Relaxed structures: Fddd TiGe2(010) on P63/mmc Zr(0001)

3 cells of TiGe2(010) on 7 of Zr(0001), with [30-1] along [5-4-10]; the film is strained by −1.4% and −2.0% in the plane and +1.1% along its normal. The learned potential PET-MAD placed the film on the substrate, for up to three pairs of terminations. DFT then relaxed up to 6 Å on each side of the interface, with the rest of the substrate held and the rest of the film rigid, and the same atoms of each slab alone.

The strained slab of Fddd TiGe2(010) alone (36 Ge and 18 Ti atoms), relaxed in r2SCAN+rVV10:
54
Lattice="-1.6182 8.4082 0 -6.4726 -5.6055 0 0 0 25.6" pbc="T T F"
Ge -6.381 0.02 6.774
Ge -1.526 0.955 6.775
Ge -4.763 4.693 6.774
Ti -5.572 -4.182 7.543
Ti -3.954 0.489 7.543
Ti -2.336 5.16 7.543
Ge -4.762 -1.847 7.98
Ge -3.144 2.824 7.979
Ge -1.525 7.495 7.979
Ge -2.336 -1.378 8.695
Ge -5.572 2.359 8.696
Ge -0.718 3.293 8.695
Ti -6.382 0.022 9.59
Ti -1.527 0.957 9.59
Ti -4.763 4.694 9.59
Ge -5.572 -4.181 10.279
Ge -3.954 0.49 10.279
Ge -2.336 5.161 10.279
Ge -4.763 -1.845 10.981
Ge -3.145 2.826 10.982
Ge -1.526 7.497 10.981
Ti -2.335 -1.378 11.671
Ti -5.572 2.359 11.671
Ti -0.717 3.293 11.671
Ge -6.381 0.024 12.433
Ge -1.526 0.958 12.433
Ge -4.763 4.695 12.433
Ge -5.571 -4.18 13.168
Ge -3.953 0.491 13.168
Ge -2.335 5.163 13.168
Ti -4.763 -1.845 13.892
Ti -3.144 2.826 13.892
Ti -1.526 7.497 13.892
Ge -2.335 -1.374 14.624
Ge -5.572 2.363 14.624
Ge -0.717 3.297 14.624
Ge -6.379 0.027 15.296
Ge -1.524 0.961 15.296
Ge -4.761 4.698 15.296
Ti -5.571 -4.179 15.974
Ti -3.953 0.492 15.974
Ti -2.335 5.164 15.974
Ge -4.758 -1.846 16.889
Ge -3.14 2.825 16.889
Ge -1.522 7.496 16.889
Ge -2.331 -1.378 17.535
Ge -5.567 2.359 17.535
Ge -0.713 3.293 17.535
Ti -6.378 0.022 18.047
Ti -1.523 0.957 18.047
Ti -4.76 4.694 18.047
Ge -5.566 -4.184 18.801
Ge -3.948 0.487 18.801
Ge -2.33 5.158 18.801
